Relaxed structures from a DFT study of interstitial H near the interface of amorphous ZrO2 on amorphous Al2O3

They can include metastable forms and reference structures, such as a clean host or a free molecule. Learned potentials proposed many of the starting structures, and made any amorphous part.

A periodic cell (Al52HO158Zr40, charge -1), relaxed in r2SCAN:
251
Lattice="11 0 0 0 11 0 0 0 23.5601" pbc="T T T"
Al 3.271 7.133 0.03
O 0.69 4.51 0.119
Zr 0.009 6.561 0.136
Zr 4.601 2.283 0.412
Zr 1.096 9.458 0.357
O 9.596 3.101 0.502
O 3.715 5.404 0.507
O 7.07 7.234 0.55
O 2.291 0.148 0.558
Zr 8.107 1.803 0.805
O 10.078 8.285 1.041
Zr 8.02 8.914 1.044
Zr 4.457 9.985 0.994
O 1.658 7.541 1.232
O 4.358 7.769 1.372
O 8.566 10.946 1.424
O 7.425 4.96 1.596
O 0.834 1.939 1.654
O 6.284 9.814 1.733
Zr 5.332 5.801 1.858
O 4.31 1.097 1.98
O 4.983 3.688 1.996
Zr 10.979 3.809 2.149
O 10.213 5.863 2.104
O 0.771 9.775 2.388
O 6.934 1.627 2.573
O 3.336 9.875 2.674
Zr 2.072 0.59 2.753
O 1.594 4.31 3.069
Zr 10.624 8.024 3.052
O 8.473 8.935 3.108
Zr 2.945 7.933 3.203
O 3.909 6.146 3.345
Zr 8.249 5.323 3.409
O 6.62 6.687 3.374
Zr 7.385 10.786 3.413
Zr 5.157 2.398 3.584
O 9.466 3.579 3.564
O 1.247 7.029 3.874
O 3.28 1.589 4.115
O 9.031 0.696 4.227
O 6.915 3.913 4.228
O 9.364 6.941 4.392
O 0.963 0.729 4.46
O 6.053 9.572 4.461
Zr 2.619 5.028 4.603
O 4.366 3.927 4.69
Zr 7.436 7.947 4.878
Zr 8.328 2.483 5.032
O 10.909 8.944 4.955
O 6.452 1.436 5.127
O 3.41 8.417 5.105
Zr 10.396 10.81 5.533
O 1.785 3.407 5.637
O 7.478 5.971 5.716
O 8.496 9.595 5.689
Zr 2.322 1.413 5.971
Zr 5.767 4.762 6
Zr 10.842 7.153 6.09
Zr 4.744 9.443 6.142
O 1.546 5.936 6.171
O 4.13 0.414 6.29
O 10.027 1.961 6.282
O 10.146 5.168 6.293
O 4.113 5.931 6.446
O 7.674 3.438 6.719
O 6.468 8.303 6.661
O 1.289 10.86 6.775
O 4.813 3.244 7.194
Zr 0.699 4.11 7.205
Zr 5.745 1.412 7.434
Zr 8.447 5.232 7.539
O 1.061 8.092 7.474
O 7.776 0.794 7.61
O 9.338 7.329 7.645
Zr 7.797 9.678 7.603
O 9.924 10.46 7.597
Zr 2.829 6.906 7.718
O 1.575 2.328 7.922
O 5.807 10.356 7.915
O 6.376 5.27 7.989
O 3.742 8.745 7.966
Zr 9.537 1.605 8.266
O 9.966 3.727 8.423
O 1.541 5.404 8.537
Zr 0.747 9.887 8.471
O 3.98 0.999 8.893
Zr 5.059 4.175 9.054
O 6.164 2.405 9.223
O 4.091 6.033 9.434
O 0.016 0.761 9.537
O 8.388 9.312 9.521
O 8.564 5.6 9.558
Zr 4.336 10.037 9.553
Zr 2.258 1.762 9.792
O 2.205 10.427 9.84
O 3.177 3.626 9.857
Zr 9.455 7.46 9.911
O 8.887 2.156 10.121
O 0.039 8.762 10.065
O 2.255 7.407 10.188
O 5.811 8.486 10.165
Zr 2.077 5.367 10.506
O 0.729 3.799 10.641
Zr 9.545 4.059 10.614
O 5.904 10.954 10.61
O 5.588 4.017 11.096
O 10.642 6.134 11.08
Zr 4.537 7.231 11.072
Zr 5.668 1.86 11.157
Zr 7.299 9.611 11.262
O 3.689 9.06 11.435
Zr 10.194 0.856 11.497
O 3.762 1.513 11.522
Zr 1.591 8.947 11.538
O 8.44 7.81 11.585
O 1.291 1.534 11.753
O 8.254 0.32 12.013
O 8.227 4.486 12.148
O 10.118 2.743 12.235
O 3.237 5.945 12.194
O 6.17 6.536 12.229
Al 6.503 4.798 12.326
O 0.076 10.155 12.33
Al 0.789 3.271 12.362
Al 10.751 6.359 12.862
Al 2.694 1.394 12.95
O 6.493 2.061 12.976
O 1.166 7.498 12.999
O 0.577 4.857 13.229
Al 7.57 7.313 13.166
O 7.081 9.04 13.218
O 2.296 10.61 13.433
O 2.116 3.052 13.508
Al 8.162 1.374 13.61
O 9.109 6.332 13.695
Al 2.799 6.592 13.819
O 5.18 10.727 13.794
O 9.924 0.797 13.861
H 3.896 1.698 14.071
O 6.615 4.532 14.074
Al 0.415 10.713 14.089
Al 8.412 4.574 14.184
O 3.65 8.149 14.182
Al 5.567 1.375 14.383
Al 3.723 9.951 14.375
O 8.745 2.865 14.466
O 4.39 5.77 14.684
Al 6.682 9.863 14.767
O 7.199 0.585 14.912
Al 1.518 4.16 14.853
O 6.785 7.161 14.906
O 0.96 1.212 15.1
Al 10.299 2.14 15.136
O 1.952 5.886 15.246
Al 5.392 4.487 15.337
Al 4.963 7.428 15.264
O 10.871 9.617 15.346
O 10.884 3.836 15.554
O 5.3 2.671 15.674
O 5.307 9.236 15.801
O 8.148 9.223 15.767
O 3.379 10.945 15.856
O 8.458 5.149 15.988
Al 2.368 1.407 16.136
O 2.475 3.261 16.129
Al 8.142 7.418 16.094
O 9.918 7.105 16.399
O 9.689 1.22 16.521
Al 9.227 10.433 16.524
Al 10.246 5.221 16.624
Al 0.034 8.461 16.658
O 4.19 7.201 16.898
Al 2.356 6.286 17
O 5.855 4.871 17.061
Al 4.401 10.24 17.21
O 1.601 7.931 17.321
Al 5.574 2.294 17.422
Al 7.63 4.66 17.501
O 0.752 5.53 17.519
O 7.286 2.845 17.614
O 5.439 0.601 17.737
O 7.273 7.207 17.661
O 8.033 0.012 17.848
Al 8.578 1.674 17.777
O 10.301 9.694 17.769
O 2.557 1.564 17.868
Al 2.539 3.394 17.938
Al 5.516 7.607 18.011
O 9.62 4.407 18.147
O 3.183 5.13 18.134
O 2.903 10.093 18.293
O 5.384 9.274 18.413
O 4.449 3.121 18.609
Al 4.914 4.938 18.637
Al 2.094 8.679 18.843
Al 6.74 10.349 18.839
O 1.145 3.513 19.097
Al 0.171 5.025 19.177
O 7.603 5.155 19.232
Al 2.661 0.516 19.378
O 9.171 2.088 19.359
O 5.269 6.546 19.365
Al 7.953 7.041 19.426
Al 10.643 10.384 19.369
O 0.829 0.64 19.649
O 9.669 6.952 19.665
O 7.603 8.936 19.659
Al 8.805 3.884 19.78
O 0.654 9.013 19.821
O 1.084 6.254 20.139
O 3.017 7.931 20.123
O 6.673 0.461 20.316
O 2.707 1.99 20.443
Al 0.947 2.287 20.355
O 5.33 4.423 20.47
Al 3.942 3.204 20.559
Al 10.975 7.577 20.578
O 9.446 10.807 20.57
Al 8.248 1.297 20.715
O 10.255 4.273 20.741
O 3.722 10.639 20.7
Al 2.666 6.312 20.954
O 7.817 3.07 21.054
O 7.209 7.018 21.15
Al 5.692 6.096 21.161
O 2.941 4.525 21.307
Al 3.933 8.89 21.338
Al 5.228 0.308 21.438
Al 7.199 8.763 21.353
O 5.015 2.238 21.607
O 5.611 9.393 21.738
Al 6.342 3.482 21.829
O 4.284 6.962 21.908
O 0.401 2.394 22.071
O 0.045 8.086 22.293
Al 9.495 10.63 22.311
O 8.441 1.023 22.491
Al 10.313 3.853 22.531
O 6.357 5.095 22.591
O 1.916 6.349 22.618
O 8.355 9.306 22.585
O 9.374 5.509 22.941
O 3.069 8.933 23.003
Al 2.449 4.55 23.075
O 0.02 10.96 23.084
O 5.057 0.385 23.219
O 2.713 2.779 23.415
Al 1.23 1.53 23.475
O 6.553 2.722 23.494
Al 7.717 5.701 23.533

A periodic cell (Al52HO158Zr40, charge +1), relaxed in r2SCAN:
251
Lattice="11 0 0 0 11 0 0 0 23.5601" pbc="T T T"
O 0.688 4.494 0.134
Al 3.269 7.119 0.081
Zr 0.006 6.544 0.153
Zr 4.607 2.236 0.414
Zr 1.1 9.449 0.367
O 9.594 3.077 0.513
O 7.053 7.23 0.51
O 2.301 0.132 0.57
O 3.713 5.394 0.552
Zr 8.112 1.773 0.815
O 10.077 8.273 1.043
Zr 4.468 9.967 1.042
Zr 8.017 8.89 1.057
O 1.638 7.539 1.281
O 4.358 7.755 1.421
O 8.575 10.918 1.426
O 7.43 4.969 1.577
O 0.838 1.922 1.656
O 6.296 9.795 1.762
Zr 5.348 5.772 1.863
O 4.33 1.055 1.988
O 4.992 3.651 1.999
Zr 10.997 3.781 2.144
O 10.203 5.846 2.11
O 0.751 9.805 2.384
O 6.96 1.603 2.609
O 3.329 9.851 2.728
Zr 2.076 0.577 2.755
Zr 10.652 8.045 3.041
O 1.622 4.302 3.05
O 8.495 8.923 3.113
Zr 2.983 7.912 3.265
Zr 8.305 5.341 3.365
O 3.949 6.126 3.382
O 6.653 6.694 3.37
Zr 7.435 10.76 3.439
Zr 5.181 2.365 3.581
O 9.492 3.591 3.565
O 1.257 7.052 3.917
O 3.314 1.552 4.127
O 9.072 0.737 4.191
O 6.949 3.923 4.197
O 9.397 6.955 4.389
O 0.973 0.756 4.452
O 6.045 9.57 4.455
Zr 2.656 4.975 4.583
O 4.406 3.891 4.696
Zr 7.46 7.94 4.866
Zr 8.352 2.501 5.01
O 10.908 8.965 4.952
O 6.472 1.456 5.194
O 3.451 8.354 5.202
Zr 10.415 10.834 5.507
O 1.791 3.394 5.636
O 8.465 9.687 5.637
O 7.526 5.986 5.701
Zr 5.857 4.743 5.943
Zr 2.345 1.419 5.964
Zr 10.908 7.153 6.05
O 1.603 5.916 6.145
Zr 4.792 9.48 6.143
O 10.027 1.97 6.273
O 10.193 5.175 6.293
O 4.157 0.456 6.376
O 4.171 5.87 6.472
O 7.667 3.468 6.704
O 6.505 8.329 6.661
O 1.305 10.872 6.755
O 4.836 3.269 7.189
Zr 0.742 4.136 7.207
O 1.11 8.102 7.437
Zr 5.8 1.467 7.457
Zr 8.49 5.261 7.532
Zr 2.905 6.932 7.616
O 9.38 7.345 7.633
Zr 7.834 9.703 7.574
O 9.944 10.466 7.577
O 7.797 0.831 7.712
O 1.618 2.336 7.929
O 5.849 10.388 7.928
O 6.425 5.333 7.959
O 3.771 8.771 7.969
Zr 9.598 1.608 8.255
O 10.01 3.736 8.422
Zr 0.784 9.891 8.445
O 1.547 5.494 8.529
Zr 5.02 4.295 8.93
O 4.173 1.125 9.031
O 6.232 2.667 9.312
O 4.081 6.139 9.415
O 0.041 0.748 9.532
O 8.416 9.278 9.493
Zr 4.346 10.083 9.517
O 8.626 5.616 9.553
O 2.256 10.52 9.749
Zr 2.237 1.816 9.822
O 3.206 3.707 9.809
Zr 9.51 7.467 9.889
O 0.102 8.739 10.048
O 8.959 2.149 10.122
O 5.795 8.511 10.164
O 2.295 7.442 10.408
Zr 2.032 5.387 10.486
O 0.829 3.667 10.623
Zr 9.588 4.039 10.595
O 5.86 10.946 10.735
Zr 5.567 1.851 11.041
O 10.721 6.049 11.06
Zr 4.459 7.343 11.092
Zr 7.329 9.604 11.203
O 5.296 4.167 11.304
O 3.688 9.206 11.435
Zr 10.187 0.859 11.471
O 3.665 1.66 11.498
O 8.512 7.841 11.605
Zr 1.568 8.983 11.626
H 4.43 4.478 11.675
O 1.273 1.42 11.79
O 8.227 0.334 11.93
O 8.172 4.42 12.028
O 3.309 5.799 12.175
O 6.188 6.6 12.216
O 10.168 2.754 12.274
Al 6.537 4.883 12.342
O 10.925 10.095 12.312
Al 0.883 3.172 12.371
Al 10.804 6.269 12.849
O 6.434 2.112 12.881
Al 2.719 1.215 12.951
O 1.169 7.441 13.02
Al 7.593 7.355 13.128
O 0.729 4.791 13.186
O 7.015 9.101 13.176
O 2.102 10.441 13.407
Al 8.093 1.354 13.492
O 2.216 2.894 13.558
O 9.132 6.247 13.644
O 4.229 0.631 13.833
O 9.808 0.754 13.847
Al 2.79 6.532 13.789
O 6.657 4.635 14.074
O 3.6 8.152 14.057
Al 0.298 10.669 14.068
Al 8.434 4.557 14.205
Al 5.605 1.545 14.374
O 8.631 2.821 14.446
Al 3.588 9.988 14.421
O 4.411 5.848 14.632
O 7.013 0.484 14.692
Al 6.857 9.719 14.834
Al 1.529 4.063 14.851
O 6.809 7.297 14.899
O 0.848 1.18 15.075
Al 10.21 2.114 15.085
O 1.977 5.802 15.243
Al 4.938 7.526 15.156
Al 5.418 4.615 15.321
O 5.185 9.471 15.405
O 10.794 9.63 15.397
O 5.216 2.827 15.542
O 10.812 3.836 15.46
O 8.207 9.188 15.841
O 3.034 10.739 15.947
O 8.431 5.198 15.983
Al 8.191 7.33 16.114
Al 2.175 1.294 16.234
O 2.371 3.155 16.176
O 9.967 7.079 16.376
O 9.621 1.217 16.498
Al 10.233 5.182 16.614
Al 9.313 10.416 16.553
Al 0.052 8.448 16.686
O 4.322 7.349 16.818
Al 2.259 6.233 16.987
O 5.848 4.885 17.067
Al 4.324 10.287 17.176
Al 5.486 2.399 17.315
O 1.623 7.904 17.33
O 5.265 0.728 17.389
O 7.23 2.836 17.526
Al 7.635 4.641 17.515
O 0.708 5.489 17.531
O 7.34 7.151 17.681
Al 8.494 1.648 17.753
O 10.34 9.685 17.817
O 8.011 10.967 17.817
O 2.461 1.51 17.939
Al 2.518 3.355 17.965
Al 5.593 7.613 17.994
O 9.566 4.355 18.108
O 3.18 5.156 18.067
O 5.534 9.34 18.185
O 2.966 10.049 18.399
O 4.387 3.14 18.58
Al 4.886 4.961 18.637
Al 2.119 8.635 18.875
Al 6.889 10.209 18.903
O 1.14 3.523 19.13
Al 0.13 5.028 19.213
O 9.102 2.046 19.329
O 7.591 5.097 19.253
O 5.289 6.573 19.357
Al 10.669 10.358 19.427
Al 2.654 0.48 19.455
Al 7.986 6.934 19.462
O 0.827 0.614 19.747
O 9.718 6.83 19.651
O 7.644 8.816 19.707
Al 8.79 3.823 19.783
O 0.664 8.965 19.837
O 1.108 6.219 20.161
O 3.032 7.898 20.162
O 6.666 0.406 20.269
Al 0.96 2.289 20.388
O 5.314 4.416 20.446
O 2.715 1.981 20.474
Al 3.943 3.194 20.581
Al 10.988 7.53 20.594
O 9.417 10.767 20.571
Al 8.229 1.261 20.718
O 10.234 4.225 20.736
O 3.716 10.613 20.765
Al 2.67 6.293 21.005
O 7.81 3.029 21.067
Al 5.681 6.064 21.178
O 7.242 6.925 21.189
O 2.953 4.51 21.345
Al 5.245 0.265 21.445
Al 7.217 8.666 21.413
Al 3.935 8.858 21.385
O 5.033 2.206 21.599
O 5.634 9.344 21.704
Al 6.345 3.445 21.847
O 4.294 6.937 21.943
O 0.405 2.39 22.094
O 0.035 8.052 22.297
Al 9.492 10.605 22.322
O 8.421 0.985 22.493
Al 10.307 3.835 22.544
O 6.325 5.051 22.604
O 8.371 9.267 22.6
O 1.922 6.338 22.66
O 9.376 5.488 22.937
O 3.081 8.908 23.044
Al 2.456 4.532 23.113
O 0.027 10.941 23.073
O 5.08 0.336 23.227
O 2.724 2.759 23.434
Al 1.237 1.512 23.48
O 6.555 2.687 23.51
Al 7.706 5.696 23.498

A periodic cell (Al52HO158Zr40, net moment 1 μB), relaxed in r2SCAN:
251
Lattice="11 0 0 0 11 0 0 0 23.5601" pbc="T T T"
O 0.696 4.501 0.133
Al 3.276 7.127 0.074
Zr 0.014 6.551 0.161
Zr 4.606 2.241 0.416
Zr 1.1 9.458 0.374
O 9.595 3.086 0.51
O 3.721 5.396 0.533
O 7.08 7.235 0.517
O 2.298 0.142 0.563
Zr 8.111 1.783 0.817
O 10.086 8.275 1.05
Zr 4.474 9.973 1.036
Zr 8.031 8.903 1.063
O 1.661 7.546 1.258
O 4.375 7.758 1.403
O 8.595 10.927 1.4
O 7.431 4.957 1.593
O 0.838 1.929 1.656
O 6.305 9.807 1.755
Zr 5.348 5.77 1.867
O 4.335 1.05 1.98
O 4.989 3.647 1.992
O 10.214 5.849 2.108
Zr 10.998 3.794 2.157
O 0.748 9.802 2.383
O 6.954 1.595 2.578
O 3.321 9.851 2.698
Zr 2.07 0.578 2.758
O 1.616 4.301 3.063
Zr 10.645 8.036 3.059
O 8.493 8.931 3.115
Zr 2.976 7.904 3.239
Zr 8.285 5.323 3.405
O 3.94 6.113 3.356
O 6.645 6.685 3.364
Zr 7.417 10.767 3.454
Zr 5.178 2.355 3.578
O 9.493 3.579 3.57
O 1.255 7.043 3.885
O 3.29 1.571 4.104
O 9.075 0.706 4.205
O 6.944 3.895 4.206
O 9.392 6.944 4.389
O 0.977 0.721 4.469
O 6.057 9.548 4.457
Zr 2.668 4.971 4.603
O 4.409 3.878 4.682
Zr 7.458 7.929 4.87
Zr 8.363 2.481 5.024
O 10.915 8.942 4.968
O 6.494 1.411 5.131
O 3.433 8.361 5.145
Zr 10.413 10.808 5.537
O 1.827 3.374 5.645
O 7.53 5.953 5.677
O 8.483 9.637 5.659
Zr 2.344 1.382 5.971
Zr 5.831 4.73 5.959
O 1.583 5.901 6.135
Zr 10.888 7.133 6.08
Zr 4.774 9.427 6.145
O 4.164 0.398 6.26
O 10.042 1.953 6.286
O 10.171 5.147 6.272
O 4.151 5.884 6.389
O 7.704 3.443 6.705
O 6.505 8.282 6.657
O 1.303 10.838 6.783
O 4.874 3.254 7.179
Zr 0.711 4.104 7.191
Zr 5.763 1.407 7.42
Zr 8.489 5.236 7.537
O 1.105 8.073 7.452
O 7.795 0.794 7.64
Zr 2.889 6.866 7.639
Zr 7.818 9.673 7.585
O 9.935 10.445 7.6
O 9.38 7.299 7.652
O 1.549 2.299 7.913
O 6.427 5.315 7.943
O 5.834 10.342 7.897
O 3.751 8.721 7.957
Zr 9.559 1.601 8.267
O 9.992 3.724 8.434
O 1.463 5.455 8.51
Zr 0.755 9.842 8.469
O 3.989 0.998 8.831
Zr 5.119 4.237 9.014
O 6.203 2.439 9.199
O 4.057 6.053 9.363
O 8.401 9.259 9.506
Zr 4.332 10.025 9.53
O 0.013 0.733 9.558
O 8.588 5.574 9.576
Zr 2.273 1.746 9.741
O 3.245 3.601 9.722
O 2.203 10.436 9.81
Zr 9.481 7.43 9.944
O 8.915 2.159 10.131
O 0.091 8.668 10.059
O 5.765 8.498 10.187
Zr 2.206 5.306 10.42
O 2.322 7.379 10.428
Zr 9.6 4.053 10.619
O 5.902 10.988 10.586
O 0.83 3.713 10.656
Zr 5.703 1.893 11.087
O 5.587 4.055 11.077
O 10.612 6.033 11.151
Zr 4.404 7.26 11.175
Zr 7.246 9.572 11.18
O 3.769 1.564 11.416
O 3.716 9.226 11.435
Zr 10.171 0.821 11.474
O 8.448 7.832 11.623
Zr 1.621 8.927 11.606
O 1.326 1.457 11.846
O 8.216 0.332 11.959
O 8.242 4.452 12.16
O 10.172 2.699 12.275
Al 6.523 4.831 12.295
O 3.141 5.682 12.306
O 6.151 6.553 12.263
O 10.958 10.11 12.319
Al 0.869 3.174 12.352
Al 2.813 1.095 12.832
Al 10.767 6.248 12.91
O 6.478 2.115 12.957
H 3.081 3.716 13.053
Al 7.54 7.348 13.14
O 1.116 7.418 13.089
O 6.946 9.1 13.181
O 0.615 4.694 13.331
O 2.473 3.043 13.431
O 2.141 10.431 13.407
Al 8.114 1.331 13.531
O 9.095 6.31 13.722
O 4.269 0.62 13.823
Al 2.718 6.597 13.803
O 9.802 0.728 13.915
Al 0.33 10.691 14.04
O 6.614 4.618 14.067
O 3.574 8.175 14.137
Al 8.399 4.564 14.155
Al 5.631 1.53 14.418
Al 3.599 9.993 14.448
O 8.647 2.831 14.47
O 7.028 0.465 14.742
O 4.367 5.848 14.703
Al 6.851 9.69 14.85
O 0.931 1.332 14.916
O 6.762 7.33 14.935
Al 1.422 4.196 14.963
Al 10.213 2.141 15.091
Al 4.903 7.514 15.2
Al 5.404 4.614 15.329
O 1.928 5.887 15.29
O 10.864 9.7 15.429
O 5.174 9.497 15.463
O 5.202 2.816 15.57
O 10.78 3.841 15.593
O 8.241 9.185 15.823
O 3.043 10.807 15.942
O 8.408 5.233 15.996
O 2.373 3.226 16.144
Al 8.191 7.319 16.099
Al 2.191 1.362 16.186
O 9.97 7.106 16.401
O 9.706 1.235 16.531
Al 9.33 10.437 16.536
Al 10.207 5.231 16.66
Al 0.055 8.476 16.697
O 4.283 7.364 16.868
Al 2.275 6.29 17.026
O 5.836 4.883 17.08
Al 4.334 10.313 17.174
Al 5.5 2.418 17.342
O 5.276 0.747 17.445
O 1.618 7.945 17.357
O 7.25 2.853 17.528
Al 7.621 4.666 17.523
O 0.71 5.527 17.553
O 7.332 7.17 17.681
O 8.015 0.003 17.786
Al 8.533 1.676 17.75
O 10.321 9.694 17.827
O 2.444 1.558 17.9
Al 2.507 3.395 17.962
Al 5.588 7.635 18.012
O 9.561 4.395 18.14
O 3.175 5.175 18.088
O 5.531 9.359 18.196
O 2.962 10.086 18.382
O 4.383 3.16 18.588
Al 4.884 4.979 18.652
Al 2.12 8.68 18.891
Al 6.89 10.248 18.882
O 1.129 3.546 19.127
Al 0.129 5.056 19.23
O 9.117 2.071 19.334
O 7.581 5.123 19.261
Al 2.652 0.517 19.429
O 5.283 6.589 19.366
Al 10.664 10.38 19.427
Al 7.99 6.966 19.456
O 0.826 0.64 19.72
O 9.721 6.856 19.659
O 7.657 8.856 19.69
Al 8.787 3.852 19.792
O 0.665 8.998 19.852
O 1.111 6.247 20.168
O 3.036 7.924 20.16
O 6.672 0.432 20.258
Al 0.951 2.309 20.383
O 2.71 2.005 20.452
O 5.313 4.435 20.455
Al 3.942 3.211 20.578
Al 10.992 7.556 20.604
O 9.421 10.793 20.576
Al 8.232 1.284 20.716
O 10.235 4.246 20.747
O 3.714 10.639 20.748
Al 2.678 6.312 21.003
O 7.801 3.047 21.056
Al 5.695 6.084 21.182
O 7.241 6.965 21.169
O 2.948 4.523 21.334
Al 5.244 0.287 21.433
Al 7.224 8.701 21.397
Al 3.937 8.884 21.382
O 5.032 2.22 21.587
O 5.637 9.368 21.682
Al 6.343 3.462 21.85
O 4.298 6.951 21.936
O 0.405 2.4 22.089
O 0.041 8.066 22.305
Al 9.486 10.629 22.331
O 8.416 1.008 22.486
Al 10.313 3.847 22.554
O 6.353 5.072 22.598
O 8.373 9.285 22.594
O 1.927 6.347 22.653
O 9.383 5.497 22.942
O 3.09 8.922 23.035
Al 2.458 4.54 23.107
O 0.029 10.954 23.07
O 5.078 0.345 23.213
O 2.725 2.765 23.421
Al 1.234 1.52 23.482
O 6.551 2.698 23.501
Al 7.723 5.692 23.53
